Relaxed point defects in HfTa2N (P4/nmm)

Each is one defect in a periodic cell, named by the atoms that it adds and removes. Nearby atoms may have rearranged, and its site needn't be the most stable one. Unless it was free, the lattice is the bulk crystal's, which may come from another functional.

One N vacancy (Hf16N15Ta32), relaxed in r2SCAN:
63
Lattice="6.5792 6.5792 0 -6.5792 6.5792 0 0 0 11.1681" pbc="T T T"
N -0.831 2.476 1.037
N 2.476 2.476 1.037
N -4.103 5.748 1.037
N 5.748 5.748 1.037
Hf -2.467 4.112 1.126
Hf 0.822 4.067 1.104
Hf 4.112 4.112 1.126
N -0.819 5.76 1.064
N 2.464 5.76 1.064
Hf -2.512 7.402 1.104
Hf 0.822 7.402 1.125
Hf 4.157 7.402 1.104
N -0.819 9.043 1.064
N 2.464 9.043 1.064
Hf 0.822 10.736 1.104
Hf 0.822 0.822 1.151
Ta -0.816 2.461 3.185
Ta 2.461 2.461 3.185
Ta -4.119 5.763 3.185
Ta -0.822 5.757 3.181
Ta 2.467 5.757 3.181
Ta 5.763 5.763 3.185
Ta -0.822 9.046 3.181
Ta 2.467 9.046 3.181
Ta 0.822 0.822 4.745
Ta -2.467 4.112 4.764
Ta 0.822 4.109 4.768
Ta 4.112 4.112 4.764
Ta -2.471 7.402 4.768
Ta 0.822 7.402 4.761
Ta 4.115 7.402 4.768
Ta 0.822 10.695 4.768
Ta -0.804 2.449 6.406
Ta 2.449 2.449 6.406
Ta -4.13 5.775 6.406
Ta -0.824 5.755 6.401
Ta 2.469 5.755 6.401
Ta 5.775 5.775 6.406
Ta -0.824 9.048 6.401
Ta 2.469 9.048 6.401
Ta -2.467 4.112 7.964
Ta 0.822 4.107 7.995
Ta 4.112 4.112 7.964
Ta -2.472 7.402 7.995
Ta 0.822 7.402 7.978
Ta 4.117 7.402 7.995
Ta 0.822 10.696 7.995
Ta 0.822 0.822 8.141
Hf -0.844 2.488 10.031
Hf 2.488 2.488 10.031
Hf -4.091 5.736 10.031
Hf 5.736 5.736 10.031
N -2.467 4.112 10.118
N 4.112 4.112 10.118
N 0.822 4.158 10.113
Hf -0.827 5.752 10.054
Hf 2.472 5.752 10.054
N -2.421 7.402 10.113
N 0.822 7.402 10.11
N 4.066 7.402 10.113
Hf -0.827 9.051 10.054
Hf 2.472 9.051 10.054
N 0.822 10.645 10.113
